Relaxed structures: amorphous Al41Hf22Zr21Si16 oxide

A learned potential made each cell by melting and quenching, and DFT then relaxed it at 0 K.

A cell of the glass, with its volume free (Al14Hf8O63Si6Zr7), relaxed in r2SCAN+rVV10:
98
Lattice="10.5741 0 0 0 10.5741 0 0 0 10.5741" pbc="T T T"
O 9.588 2.167 0.036
Al 3.339 9.232 0.01
O 2.341 7.462 0.339
O 5.847 4.974 0.419
O 8.012 8.148 0.417
Al 2.477 3.504 0.815
Hf 6.464 9.292 0.778
O 4.79 8.163 0.864
O 3.199 5.065 1.163
Zr 9.59 8.765 1.327
Hf 4.331 1.256 1.49
Zr 8.131 1.588 1.465
O 6.101 2.479 1.521
O 0.776 3.804 1.534
O 8.446 3.828 1.616
O 10.24 6.714 1.574
O 2.868 10.041 1.701
Al 6.65 4.155 1.93
Zr 1.607 6.171 1.9
O 2.581 2.253 2.099
O 5.691 0.03 2.293
O 8.285 10.254 2.321
O 7.198 5.798 2.395
O 9.886 1.674 2.682
Al 0.922 2.424 2.742
O 6.787 8.236 2.784
O 0.453 9.691 2.927
O 2.338 7.751 2.976
Si 2.071 9.369 2.967
Zr 9.278 5.637 3.13
Si 6.271 6.79 3.307
O 4.686 6.525 3.365
O 0.886 5.441 3.697
O 6.392 3.76 3.785
Al 10.3 0.448 3.92
Hf 6.69 9.95 3.99
O 9.093 7.257 4.104
O 1.135 1.554 4.327
O 4.002 2.389 4.341
O 5.063 9.06 4.45
O 2.578 9.724 4.457
O 6.385 1.255 4.73
Si 5.554 2.63 4.661
O 8.974 4.467 4.658
O 6.79 6.296 4.793
Hf 3.777 7.665 4.84
O 9.086 10.465 5.045
Al 7.251 4.553 5.359
Al 1.405 5.486 5.444
Al 8.17 7.145 5.649
O 1.912 7.255 5.649
Zr 2.473 2.634 5.731
O 3.025 4.731 5.718
O 0.752 3.697 5.82
O 7.271 8.798 5.795
O 5.641 3.533 6.098
Al 2.454 9.963 6.188
Si 8.663 9.576 6.344
O 7.982 3.146 6.434
O 4.733 6.64 6.442
O 9.446 8.151 6.527
Hf 9.631 4.319 6.727
O 8.061 5.693 6.701
O 3.848 9.045 6.669
O 2.814 0.95 6.815
O 0.246 5.955 6.776
Al 0.596 7.757 6.825
O 0.935 9.562 6.891
Zr 4.253 4.87 7.374
Al 6.709 2.663 7.542
O 3.324 3.082 7.683
O 8.308 10.296 7.678
Zr 5.212 8.197 7.808
O 5.665 1.247 8.061
O 0.045 0.851 8.503
O 6.041 4.013 8.517
O 10.065 3.464 8.589
O 0.877 7.884 8.583
Hf 3.684 1.279 8.71
O 7.973 1.94 8.659
Al 7.085 0.279 8.809
Al 0.764 9.793 8.821
O 3.156 5.684 8.916
Si 9.577 1.916 8.969
O 5.811 6.432 9.007
O 6.308 9.271 9.101
O 3.853 8.101 9.187
O 2.421 10.3 9.345
Al 1.699 6.644 9.408
Si 6.644 5.129 9.547
O 8.221 5.149 9.718
O 0.826 5.368 10.207
O 3.456 2.491 10.344
O 4.592 0.121 10.458
O 10.545 9.523 10.462
O 7.424 0.429 10.572
Hf 9.793 4.271 10.572
Hf 4.306 6.46 10.556

A cell of the glass, with its volume free (Al14Hf8O63Si5Zr8), relaxed in r2SCAN+rVV10:
98
Lattice="10.5862 0 0 0 10.5862 0 0 0 10.5862" pbc="T T T"
Si 8.505 4.859 0.133
O 9.043 3.34 0.296
O 9.225 0.881 0.363
Hf 7.97 9.75 0.362
Al 5.147 10.564 0.359
O 5.75 8.94 0.602
O 4.61 3.445 0.708
O 8.044 7.792 0.737
O 7.008 5.164 0.827
O 2.443 5.654 0.754
O 9.67 5.679 0.895
Zr 0.275 2.093 1.168
O 0.513 7.979 1.177
Hf 6.159 7.026 1.437
O 2.387 2.122 1.649
O 6.911 2.176 1.603
O 4.602 0.909 1.694
Si 5.326 2.412 1.812
Hf 2.591 7.599 1.834
Zr 2.827 4.026 1.95
Zr 9.375 7.216 2.112
O 7.839 10.277 2.196
O 4.38 6.785 2.268
O 0.77 3.908 2.422
O 0.83 0.45 2.515
Al 2.69 0.61 2.49
O 2.992 9.418 2.727
O 9.348 2.449 2.841
Al 8.083 1.202 3.119
O 4.674 3.094 3.103
O 7.347 7.066 3.106
O 1.683 6.71 3.442
O 10.167 8.409 3.625
Al 0.083 10.108 3.789
Hf 10.14 3.929 3.891
O 9.507 5.964 3.922
O 2.797 4.227 3.978
O 3.202 1.088 4.157
O 9.172 0.277 4.346
O 7.036 1.945 4.297
Al 3.667 2.751 4.622
Al 0.305 7.069 4.584
O 7.061 4.627 4.758
Al 2.549 5.766 4.795
Hf 3.415 9.725 4.907
Hf 7.634 6.554 5.026
O 5.285 9.461 5.052
O 1.246 9.776 5.104
Si 6.674 3.138 5.262
O 3.287 7.503 5.255
O 0.168 2.871 5.432
O 0.895 5.534 5.468
O 5.092 3.004 5.699
O 7.923 8.51 5.705
Al 8.531 10.196 5.812
O 3.789 5.292 6.11
O 5.865 7.086 6.085
O 2.716 2.992 6.311
O 0.116 7.636 6.304
Si 4.284 6.816 6.382
Al 6.307 9.015 6.382
O 7.058 0.183 6.574
O 8.786 5.621 6.626
Si 1.121 3.009 6.721
Al 0.631 9.277 6.662
O 7.431 3.003 6.754
O 3.302 10.363 6.813
O 9.808 10.268 6.978
Al 10.567 5.943 7.062
Al 4.238 3.789 7.173
Al 7.647 4.601 7.623
O 1.044 1.713 7.708
O 0.706 4.307 7.66
O 5.834 4.75 7.744
O 3.722 7.26 7.816
Zr 6.539 1.434 8.044
O 4.502 2.048 8.116
O 5.937 9.004 8.107
O 1.324 9.566 8.278
Hf 2.841 0.786 8.381
O 8.471 1.563 8.707
O 3.536 4.418 8.783
O 0.55 6.574 8.753
Zr 10.187 0.548 8.886
O 8.255 5.178 9.152
Zr 4.549 8.281 9.283
O 6.679 3.031 9.535
Zr 1.746 4.958 9.516
O 9.577 9.276 9.661
O 3.97 10.344 9.699
Zr 5.445 4.597 9.767
Hf 0.765 8.275 9.784
O 6.623 0.545 10.108
O 1.164 0.805 10.136
O 5.304 6.596 10.144
O 1.182 3.432 10.431
O 2.707 8.152 10.415
Al 7.849 2.08 10.532

A cell of the glass, with its volume free (Al16Hf8O66Si6Zr7), relaxed in r2SCAN+rVV10:
103
Lattice="10.6811 0 0 0 10.6811 0 0 0 10.6811" pbc="T T T"
O 3.633 7.484 0.111
O 5.147 1 0.231
Si 2.452 8.634 0.33
O 3.045 10.151 0.254
O 0.179 3.279 0.361
O 8.961 6.653 0.435
O 6.017 3.588 0.833
Si 9.43 2.872 1.04
Al 8.726 8.404 1.007
O 9.181 10.109 0.95
O 5.797 5.924 1.448
O 8.695 4.22 1.485
Al 3.965 6.399 1.482
O 1.868 8.222 1.735
Hf 1.689 3.737 1.791
Zr 3.968 0.646 1.886
Al 9.542 5.727 1.941
O 7.132 8.338 1.882
O 2.236 1.727 2.011
O 3.476 4.814 2.118
O 0.537 5.305 2.158
O 9.834 1.893 2.25
O 9.824 7.803 2.437
Al 9.291 0.258 2.532
O 7.451 0.813 2.723
Zr 5.35 3.924 2.753
Al 6.14 7.041 2.852
O 4.341 7.481 2.853
Al 0.681 8.603 2.897
O 0.253 10.294 2.929
O 4.618 2.179 3.124
Al 6.87 9.699 3.078
O 5.249 10.244 3.152
O 8.548 5.996 3.492
O 2.916 10.458 3.559
O 8.543 9.617 3.711
O 0.994 3.111 3.797
O 7.211 3.292 3.842
Zr 1.366 1.053 3.887
O 5.994 5.531 3.947
Al 8.637 7.763 3.911
Si 7.48 1.702 4.12
O 6.794 7.941 4.289
Al 3.342 7.953 4.309
O 1.531 8.032 4.355
Al 7.775 4.828 4.637
O 8.869 1.296 4.832
Hf 4.411 0.216 5.02
O 6.302 1.209 5.142
O 3.663 6.547 5.316
O 9.609 8.041 5.344
O 4.299 8.99 5.394
O 0.416 0.059 5.476
Zr 0.549 4.038 5.532
O 2.585 4.149 5.622
O 2.701 1.194 5.654
O 9.172 4.228 5.664
Al 0.541 7.554 5.788
Hf 9.107 10.133 5.767
Hf 5.648 6.75 5.87
O 7.127 5.424 6.196
O 1.022 5.955 6.233
O 4.685 2.875 6.296
O 7.396 9.933 6.556
Al 2.997 2.759 6.664
Al 2.907 5.606 6.7
Al 5.976 1.938 6.826
O 0.843 2.526 6.851
O 0.768 8.572 7.176
O 5.119 0.392 7.315
Zr 1.055 0.474 7.34
O 4.72 5.764 7.405
O 6.108 7.932 7.449
O 7.307 2.598 7.749
Hf 8.341 4.431 7.657
O 9.744 10.476 7.681
Al 6.293 9.733 7.884
O 2.857 7.183 8.033
O 2.615 4.261 8.065
O 2.581 9.908 8.172
O 2.618 1.706 8.289
O 8.744 6.323 8.3
Si 1.882 8.43 8.295
O 10.088 3.993 8.414
Zr 4.832 7.187 8.881
O 4.862 2.546 9.004
O 7.175 0.308 9.121
Hf 0.982 3.05 9.116
Hf 4.031 0.432 9.195
O 5.018 9.288 9.154
O 0.272 1.146 9.293
Al 3.772 3.89 9.347
Zr 9.131 0.092 9.606
O 7.2 4.294 9.571
Si 8.281 7.006 9.627
O 1.335 8.403 9.836
O 8.499 8.617 9.79
Hf 6.649 2.234 9.882
O 6.675 6.663 9.948
O 4.676 5.252 10.016
O 2.529 3.545 10.532
O 8.584 1.972 10.612
Si 6.219 5.094 10.652

A cell of the glass, with its volume free (Al14Hf7O63Si6Zr8), relaxed in r2SCAN+rVV10:
98
Lattice="10.4575 0 0 0 10.4575 0 0 0 10.4575" pbc="T T T"
O 5.274 2.992 0.121
O 8.684 9.718 0.312
Zr 5.082 0.821 0.528
O 3.567 5.102 0.511
O 3.67 9.939 0.521
O 6.658 5.367 0.622
O 2.762 7.62 0.643
Al 9.714 8.279 0.561
O 0.673 5.672 0.705
O 0.577 9.47 1.047
Hf 10.443 3.671 1.14
Zr 7.144 3.441 1.163
O 0.815 1.798 1.315
O 8.784 2.15 1.333
Al 8.081 6.287 1.449
Hf 4.537 8.243 1.382
O 8.805 4.695 1.466
O 5.958 9.802 1.712
Zr 9.831 0.446 1.864
Hf 2.351 5.896 1.884
O 9.211 7.602 2.137
O 3.622 1.676 2.432
O 6.132 1.736 2.383
O 1.618 3.841 2.389
O 4.834 4.029 2.518
Al 1.895 2.014 2.747
O 4.332 6.604 2.689
O 7.005 6.699 2.804
O 1.483 7.664 2.887
Si 4.824 2.562 3.134
Al 5.774 5.391 3.123
Al 6.617 0.108 3.187
O 8.324 10.014 3.166
O 1.045 0.424 3.309
O 7.157 4.025 3.287
O 4.051 8.985 3.309
O 9.727 3.61 3.784
Zr 2.16 9.29 3.822
Hf 8.191 8.013 3.94
O 1.698 5.577 4.04
Al 0.887 4.056 4.34
Al 0.674 6.95 4.304
Al 4.64 7.467 4.34
Si 8.237 3.603 4.44
O 1.737 2.512 4.538
O 5.01 2.553 4.708
O 9.446 6.545 4.669
O 6.288 8.15 4.73
O 5.337 5.804 4.782
O 6.111 0.147 4.874
O 7.944 2.103 5.08
O 0.74 8.464 5.212
O 3.307 7.889 5.461
O 2.675 10.37 5.638
Al 6.239 1.731 5.692
O 7.919 4.663 5.657
Al 1.511 1.271 5.789
O 8.507 8.94 5.882
O 10.424 0.485 6.092
O 0.4 4.586 6.071
Al 9.327 5.593 6.292
O 3.684 4.854 6.494
Zr 5.644 4.965 6.583
Si 3.176 9.076 6.586
Hf 6.532 9.065 6.557
Al 8.86 1.094 6.69
Hf 10.311 8.926 7.021
O 7.051 0.731 7.116
O 5.977 2.943 7.065
O 2.138 2.159 7.156
O 6.374 6.827 7.185
O 4.631 9.315 7.203
Zr 2.092 4.278 7.303
O 9.919 6.987 7.262
O 9.257 2.604 7.402
O 1.968 8.889 7.684
O 8.706 5.108 8.109
O 9.197 10.398 8.236
Al 6.305 1.879 8.475
O 1.659 5.757 8.475
Al 2.973 1.711 8.633
Si 8.885 3.539 8.601
O 7.319 8.74 8.553
O 5.286 5.05 8.815
O 4.642 1.207 8.893
O 3.158 3.433 9.062
Hf 10.369 6.079 9.19
Zr 6.701 6.659 9.23
Si 8.004 10.003 9.32
O 1.916 0.62 9.416
O 7.55 3.057 9.38
O 0.201 8.109 9.458
O 10.2 3.803 9.561
O 6.871 0.658 9.76
Si 4.342 4.228 9.904
Zr 1.944 9.219 9.957
O 8.589 6.932 10.274
O 5.559 7.754 10.253

A cell of the glass, with its volume free (Al14Hf8O63Si6Zr7), relaxed in r2SCAN+rVV10:
98
Lattice="10.5197 0 0 0 10.5197 0 0 0 10.5197" pbc="T T T"
Si 5.599 4.254 0.31
O 9.815 7.252 0.296
O 7.631 1.56 0.482
O 7.487 8.258 0.578
O 9.477 9.917 0.609
Zr 8.359 5.709 0.835
O 2.49 1.227 0.901
O 1.647 9.09 0.929
O 4.862 2.761 1.032
O 9.802 4.467 1.001
Zr 6.053 9.733 1.002
O 4.361 5.016 1.148
O 7.002 4.013 1.166
Al 0.944 4.883 1.21
O 1.665 6.487 1.545
Al 8.931 0.927 1.573
O 0.146 1.304 1.575
Zr 3.687 6.845 1.731
O 4.978 8.3 1.724
O 2.013 3.83 2.204
Zr 8.762 8.525 2.214
O 5.287 0.579 2.291
Al 3.907 3.635 2.407
O 7.708 10.248 2.374
Al 1.708 1.506 2.485
Hf 6.579 2.256 2.487
Si 1.562 8.893 2.535
O 8.462 6.526 2.628
O 8.56 2.118 2.997
O 0.093 8.446 3.003
O 2.634 7.915 3.303
O 2.023 10.27 3.264
O 3.364 2.079 3.407
O 5.525 3.767 3.353
O 3.625 5.298 3.603
O 0.375 5.474 3.699
Al 1.93 4.792 3.817
Al 4.587 0.514 3.941
O 0.845 1.894 4.037
Al 9.643 1.981 4.42
O 8.462 8.415 4.449
O 4.745 9.2 4.365
O 5.986 1.45 4.504
Al 5.165 4.959 4.614
O 5.886 6.578 4.71
Zr 9.84 6.792 4.677
Al 2.397 2.013 4.987
O 2.132 3.83 5.231
Zr 2.636 9.006 5.162
O 9.083 0.628 5.328
Si 5.326 7.972 5.3
O 3.396 0.524 5.363
O 7.427 3.622 5.42
O 0.863 7.723 5.609
O 9.862 3.214 5.748
Al 6.237 2.443 5.914
O 3.884 7.471 5.992
Hf 8.199 9.608 5.977
O 8.994 5.657 6.093
O 5.021 3.858 6.151
Si 8.606 4.116 6.406
O 6.279 8.85 6.36
Al 0.939 3.378 6.463
O 1.51 9.872 6.622
O 1.807 1.916 6.702
O 6.813 1.29 7.166
O 9.357 8.644 7.241
Al 2.729 0.511 7.346
Al 0.621 8.523 7.295
O 3.81 9.396 7.576
O 0.749 4.471 7.723
Al 4.819 4.456 7.808
O 5.587 6.071 7.828
O 4.304 1.372 7.856
O 8.297 3.582 7.926
Hf 5.591 10.281 8.044
O 3.267 5.258 8.085
O 1.749 7.396 8.144
Hf 3.779 7.42 8.173
Si 1.936 4.55 8.774
O 7.63 10.17 8.778
O 8.045 6.9 8.873
Zr 8.126 1.782 8.967
Si 6.464 6.787 9.015
O 5.638 8.207 9.043
O 2.311 0.481 9.076
O 0.343 9.08 9.15
O 9.959 1.352 9.202
O 5.332 3.61 9.293
O 2.52 3.213 9.406
Hf 8.86 8.696 9.463
Hf 3.752 1.754 9.919
O 5.216 0.24 9.98
O 1.304 5.353 10.017
O 3.363 7.293 10.195
Hf 1.273 7.448 10.187
O 6.292 5.802 10.316
Hf 0.814 0.332 10.367

A cell of the glass, with its volume free (Al16Hf8O66Si5Zr8), relaxed in r2SCAN+rVV10:
103
Lattice="10.6452 0 0 0 10.6452 0 0 0 10.6452" pbc="T T T"
O 3.053 2.136 0.064
Zr 1.742 9.001 0.071
Al 8.425 4.542 0.236
Al 5.778 4.84 0.176
O 9.811 5.578 0.311
O 3.97 8.753 0.301
O 8.956 2.875 0.426
O 9.445 10.415 0.385
O 1.731 5.564 0.51
O 0.589 1.645 0.648
Hf 3.59 6.511 0.577
O 5.88 6.649 0.642
O 5.306 0.296 0.793
Hf 6.562 1.859 0.927
Si 6.728 8.014 0.918
O 8.381 8.12 0.974
Si 2.142 1.443 1.152
O 4.239 4.726 1.19
O 2.475 10.511 1.4
O 7.103 4.431 1.462
Al 0.365 5.309 1.576
O 0.486 8.642 1.818
Al 9.47 9.364 1.971
Zr 9.883 2.084 2.196
O 2.798 7.63 2.203
O 6.011 8.635 2.208
Hf 4.37 9.732 2.208
Al 3.796 3.435 2.338
O 7.843 1.59 2.488
O 2.451 2.24 2.52
O 5.359 2.632 2.479
O 0.128 3.881 2.512
O 10.123 0.158 2.855
O 0.532 6.325 2.936
Si 1.286 7.716 2.908
Al 6.86 5.042 3.179
O 8.062 6.282 3.281
O 5.332 0.29 3.564
O 2.959 4.406 3.567
O 5.334 5.787 3.597
O 8.835 8.835 3.553
O 3.418 9.669 4.062
Zr 6.647 1.88 4.177
O 10.518 2.144 4.2
O 7.112 3.735 4.334
Si 8.463 7.462 4.27
Al 9.833 0.546 4.523
Hf 1.13 3.802 4.455
O 1.32 8.193 4.453
Zr 3.876 5.692 4.834
Si 4.376 0.083 4.988
O 8.202 0.89 5.206
O 9.695 6.954 5.273
O 4.765 1.661 5.395
O 1.685 5.652 5.369
Al 2.636 8.848 5.475
O 7.466 7.628 5.59
O 2.416 2.96 5.828
O 5.333 9.743 5.828
O 3.68 7.452 5.896
Al 0.69 7.001 5.977
O 10.366 10.579 6.057
O 10.615 3.817 6.194
O 2.868 10.562 6.177
O 4.556 4.59 6.387
Al 4.18 2.842 6.543
Al 8.737 6.738 6.835
Al 8.825 0.472 6.905
O 1.518 8.406 6.903
Zr 6.317 8.62 7.044
O 8.076 5.044 7.051
Al 9.306 3.788 7.343
O 5.728 6.637 7.301
Hf 1.26 10.457 7.44
O 5.976 2.769 7.489
O 10.4 6.503 7.517
O 7.277 10.472 7.535
Zr 1.505 3.485 7.629
O 8.714 2.126 7.71
Hf 6.203 4.801 7.878
Zr 3.712 6.875 7.972
O 3.397 2.747 8.114
O 8.147 7.887 8.065
O 0.746 1.672 8.242
O 2.109 5.366 8.174
Al 6.651 1.315 8.318
O 4.648 8.671 8.389
O 9.725 10.384 8.432
O 10.371 4.081 8.788
O 5.052 0.672 8.923
Hf 0.554 6.095 9.343
O 1.939 10.219 9.282
O 4.628 5.563 9.362
Al 4.23 2.143 9.499
O 7.253 4.894 9.618
O 2.443 7.341 9.637
Hf 8.808 8.968 9.645
Zr 9.756 1.483 9.664
O 7.569 1.216 9.834
O 10.609 8.042 9.844
Al 5.034 9.757 9.845
O 6.649 8.963 10.168
O 5.545 3.076 10.259
